Relaxed structures: NaSr2CBr

A uniaxial stress strained NaSr2CBr along [100]. Positive strain is tensile. Indices refer to the conventional cell of the ordered crystal (P4mm). The atoms and the rest of the lattice relaxed, so that the only stress is the imposed one.

NaSr2CBr (P4mm), -0.75% uniaxial strain along [100], relaxed in PBE (Quantum ESPRESSO):
{"group": "Pmm2", "cell": {"a": 5.44, "b": 5.51, "c": 5.123}, "sites": [["Br", "1a", 0, 0, 0.0922], ["C", "1d", 0.5, 0.5, 0.7164], ["Na", "1d", 0.5, 0.5, 0.2344], ["Sr", "1b", 0, 0.5, 0.7677], ["Sr", "1c", 0.5, 0, 0.7424]]}

NaSr2CBr (P4mm), +0.75% uniaxial strain along [100], relaxed in PBE (Quantum ESPRESSO):
{"group": "Pmm2", "cell": {"a": 5.446, "b": 5.522, "c": 5.117}, "sites": [["Br", "1a", 0, 0, 0.9094], ["C", "1d", 0.5, 0.5, 0.2829], ["Na", "1d", 0.5, 0.5, 0.7653], ["Sr", "1b", 0, 0.5, 0.2319], ["Sr", "1c", 0.5, 0, 0.2574]]}

NaSr2CBr (P4mm), +1.5% uniaxial strain along [100], relaxed in PBE (Quantum ESPRESSO):
{"group": "Pmm2", "cell": {"a": 5.416, "b": 5.563, "c": 5.111}, "sites": [["Br", "1a", 0, 0, 0.9098], ["C", "1d", 0.5, 0.5, 0.2827], ["Na", "1d", 0.5, 0.5, 0.7651], ["Sr", "1b", 0, 0.5, 0.2221], ["Sr", "1c", 0.5, 0, 0.2672]]}

NaSr2CBr (P4mm), +1.5% uniaxial strain along [100], other dimensions held, relaxed in PBE (Quantum ESPRESSO):
{"group": "Pmm2", "cell": {"a": 5.481, "b": 5.563, "c": 5.121}, "sites": [["Br", "1a", 0, 0, 0.9162], ["C", "1d", 0.5, 0.5, 0.2807], ["Na", "1d", 0.5, 0.5, 0.7636], ["Sr", "1b", 0, 0.5, 0.2319], ["Sr", "1c", 0.5, 0, 0.2544]]}
